Relaxed surfaces of La2BiO2 (Cmce)

Miller indices refer to the conventional cell with roughly a = 13.9 Å, b = 5.8 Å, c = 11.6 Å. A slab's termination, or an adsorbate's site, needn't be the most stable one. Unless it was free, the lattice is the bulk crystal's, which may come from another functional.

A (312) slab (16 Bi, 32 La and 32 O atoms), relaxed in r2SCAN+rVV10 with the first 40 atoms held:
80
Lattice="11.193 0 0 -2.246 13.6059 0 0 0 26.5183" pbc="T T F"
O 9.005 8.833 10.903
O -0.021 12.212 10.939
O 4.406 1.975 10.99
O 6.713 5.399 10.954
Bi 1.346 6.614 11.488
Bi 3.582 10.223 11.621
La 2.542 3.206 11.725
La 4.862 6.646 11.669
La 8.632 6.62 11.71
La -0.324 10.02 11.709
La 7.098 10.046 11.668
La -1.941 13.412 11.726
La 6.313 3.18 11.766
Bi 5.346 13.209 11.814
La 1.83 13.386 11.767
Bi 9.829 3.212 11.947
O 6.768 7.851 12.445
O 2.169 0.993 12.532
O 4.461 4.427 12.481
O 8.95 11.22 12.496
O 2.24 3.434 14.038
O 4.532 6.868 13.987
O 6.698 10.247 14.022
O 11.126 0.01 14.073
Bi 8.065 4.648 14.572
Bi -0.891 8.258 14.704
La 1.839 1.215 14.849
La 9.262 1.241 14.808
La 0.388 4.681 14.753
La 4.159 4.655 14.793
La 2.625 8.08 14.751
La 6.395 8.054 14.792
La 4.779 11.447 14.809
Bi 0.873 11.244 14.898
La 8.55 11.421 14.85
Bi 5.355 1.247 15.03
O 2.295 5.886 15.528
O -0.012 2.461 15.564
O 4.476 9.255 15.579
O 6.643 12.633 15.615
O -0.101 7.38 7.843
O 6.61 0.62 7.912
O 8.805 3.985 7.936
O 2.216 10.8 7.853
La 1.837 8.584 8.499
Bi 8.032 12.312 8.519
La 8.476 1.786 8.642
La -0.476 5.196 8.559
La 9.276 8.651 8.623
La 0.327 11.999 8.639
La 4.076 11.986 8.554
Bi 0.813 1.549 8.684
La 4.731 1.768 8.698
La 6.986 5.234 8.689
Bi 5.546 8.789 8.776
Bi 2.932 5.244 8.995
O 8.876 6.428 9.341
O 0.006 9.792 9.335
O 6.561 3.028 9.39
O 2.189 13.211 9.388
O 0.14 4.833 17.129
O 2.266 8.256 17.131
O 9.018 1.433 17.177
O 4.449 11.674 17.183
Bi 3.769 2.616 17.523
Bi -1.091 12.678 17.742
La -0.286 2.626 17.829
La 1.97 6.093 17.821
Bi 5.888 6.312 17.834
La 9.418 6.075 17.876
La 4.128 9.467 17.88
La 6.372 12.815 17.896
La 7.177 2.665 17.96
Bi 7.616 9.155 17.999
La 0.379 9.481 17.965
La 2.618 12.883 18.019
O 9.089 3.876 18.582
O 0.091 7.241 18.606
O 6.802 0.481 18.676
O 2.239 10.666 18.665

A (311) slab (12 Bi, 24 La and 24 O atoms), relaxed in r2SCAN+rVV10:
60
Lattice="11.193 0 0 4.4735 12.0421 0 0 0 25.9935" pbc="T T F"
O 8.947 11.576 7.971
La 2.74 1.02 8.284
Bi 9.678 1.382 8.488
La 6.307 0.726 8.648
O 4.621 2.187 8.711
O 6.604 8.525 8.685
Bi 12.033 9.525 9.176
La 8.493 9.701 9.218
La 4.75 9.885 9.195
O 4.551 5.334 9.526
O 6.635 11.219 9.553
Bi 10.338 6.808 9.735
La 6.36 6.591 9.919
La 2.627 6.608 9.999
O 2.273 1.944 10.309
O 4.476 7.995 10.43
Bi 8.042 3.264 10.579
La 4.252 3.361 10.705
La 11.555 3.312 10.79
O 2.291 4.658 11.177
O 4.459 10.677 11.324
La 9.28 0.026 11.69
La 1.87 0.025 11.774
Bi 9.851 11.966 11.906
O 11.221 1.385 12.128
O 13.452 7.403 12.158
La 11.507 8.787 12.557
Bi 7.6 8.605 12.716
La 4.094 8.758 12.705
O 11.231 4.128 12.952
O 13.383 10.135 13.041
La 9.327 5.504 13.289
Bi 5.821 5.657 13.277
La 13.107 5.475 13.436
O 11.161 6.86 13.835
O 8.919 0.836 13.865
Bi 3.569 2.296 14.087
La 7.077 2.195 14.219
La 10.86 2.194 14.304
O 8.961 3.586 14.67
O 11.13 9.604 14.817
La 13.058 10.951 15.203
La 9.169 10.902 15.288
Bi 5.378 10.999 15.415
O 8.944 6.267 15.563
O 6.674 0.277 15.685
La 10.793 7.654 15.995
La 7.061 7.671 16.074
Bi 3.082 7.454 16.259
O 6.785 3.043 16.441
O 8.87 8.928 16.468
La 8.671 4.377 16.799
La 4.928 4.561 16.775
Bi 12.581 4.738 16.818
O 4.326 0.033 17.283
La 2.64 1.494 17.345
O 6.816 5.737 17.308
Bi 10.462 0.839 17.505
La 6.207 1.2 17.709
O 4.473 2.687 18.023

A (310) slab (12 Bi, 24 La and 24 O atoms), relaxed in r2SCAN+rVV10:
60
Lattice="11.193 0 0 0 11.4736 0 0 0 26.6273" pbc="T T F"
La 7.21 10.069 7.973
O 8.965 8.616 8.081
Bi 3.014 10.33 8.055
O 9.066 11.404 8.053
La 10.786 9.961 8.384
Bi 1.362 1.273 9.468
O 6.81 2.743 9.633
O 6.634 5.918 9.623
La 4.894 1.385 9.694
La 8.662 1.497 9.732
La 4.743 7.257 9.706
O 6.647 8.664 9.7
O 6.793 11.454 9.716
Bi 0.837 6.901 9.807
La 8.505 7.153 9.811
Bi 10.285 4.414 11.227
La 6.407 4.326 11.29
O 4.506 2.891 11.397
La 2.554 4.267 11.45
O 4.413 5.742 11.39
O 4.529 0 11.54
La 2.577 10.05 11.505
O 4.463 8.592 11.555
La 6.354 10.04 11.635
Bi 9.828 10.087 11.776
Bi 8.015 1.387 13.168
La 0.39 1.39 13.259
La 4.163 1.455 13.345
O 2.27 2.849 13.281
O 2.212 5.724 13.285
La 0.302 7.192 13.282
O 2.195 8.586 13.347
O 2.252 11.461 13.342
La 4.074 7.127 13.368
Bi 7.642 7.124 13.459
Bi 5.829 4.35 14.852
La 9.303 4.303 14.993
O 0.001 2.855 15.072
La 1.887 4.313 15.122
O 11.128 5.737 15.087
O 0.051 0.005 15.237
O 11.151 8.628 15.23
La 1.91 10.004 15.178
La 9.25 10.062 15.337
Bi 5.372 10.151 15.4
Bi 3.627 1.164 16.82
La 7.153 1.416 16.816
La 10.915 1.52 16.922
O 9.01 2.927 16.928
O 8.864 5.717 16.911
La 10.764 7.121 16.933
La 6.995 7.234 16.895
O 9.024 0.181 17.005
O 8.847 8.48 16.994
Bi 3.102 7.01 17.159
La 4.871 4.224 18.243
O 6.692 2.879 18.546
Bi 1.45 4.593 18.572
O 6.591 5.667 18.574
La 8.447 4.332 18.654

A (112) slab (12 Bi, 24 La and 24 O atoms), relaxed in r2SCAN+rVV10 with the first 24 atoms held:
60
Lattice="7.6499 0 0 -3.2863 15.6885 0 0 0 27.1323" pbc="T T F"
Bi 1.752 3.888 11.319
Bi 2.843 7.991 11.487
Bi 3.703 11.347 11.733
Bi -2.856 15.449 11.901
O 5.492 4.885 12.533
O 4.381 0.909 12.591
O -1.109 8.759 12.585
O -0.037 12.627 12.643
La 6.058 2.596 12.887
La -0.501 6.516 12.886
La 0.55 10.372 12.959
La 1.641 14.293 12.958
La 2.723 1.395 14.174
La 3.814 5.316 14.173
La 4.865 9.172 14.246
La -1.694 13.093 14.245
O 4.401 3.061 14.489
O 5.472 6.929 14.548
O -0.018 14.779 14.541
O -1.128 10.803 14.599
Bi 7.22 0.239 15.232
Bi 0.661 4.342 15.4
Bi 1.521 7.698 15.645
Bi 2.612 11.8 15.813
Bi 2.525 3.671 8.33
O 6.535 4.661 8.634
O 0.022 8.523 8.633
O 5.401 0.608 8.71
O 1.111 12.305 8.711
La 6.947 2.36 8.843
Bi -2.059 15.273 8.789
La 0.462 6.21 8.94
La 2.552 14.125 8.994
La 1.544 10.141 9.081
La 4.894 5.014 10.246
La 3.778 1.116 10.285
La -1.651 8.916 10.316
La -0.581 12.853 10.356
O 5.528 2.767 10.607
O -1.092 6.723 10.586
O -0.044 10.552 10.63
O 1.075 14.445 10.694
O 3.289 1.244 16.438
O 4.408 5.136 16.502
O 5.456 8.966 16.546
O -1.165 12.922 16.526
La 4.945 2.836 16.776
La 6.015 6.772 16.817
La 0.586 14.573 16.847
La -0.53 10.674 16.886
La 1.811 1.564 18.138
La 2.819 5.547 18.052
La 3.902 9.478 18.193
Bi 6.423 0.415 18.343
La -2.583 13.329 18.289
O 3.252 3.384 18.421
O -1.037 15.081 18.423
O 4.341 7.166 18.499
O -2.172 11.027 18.498
Bi 1.839 12.017 18.803
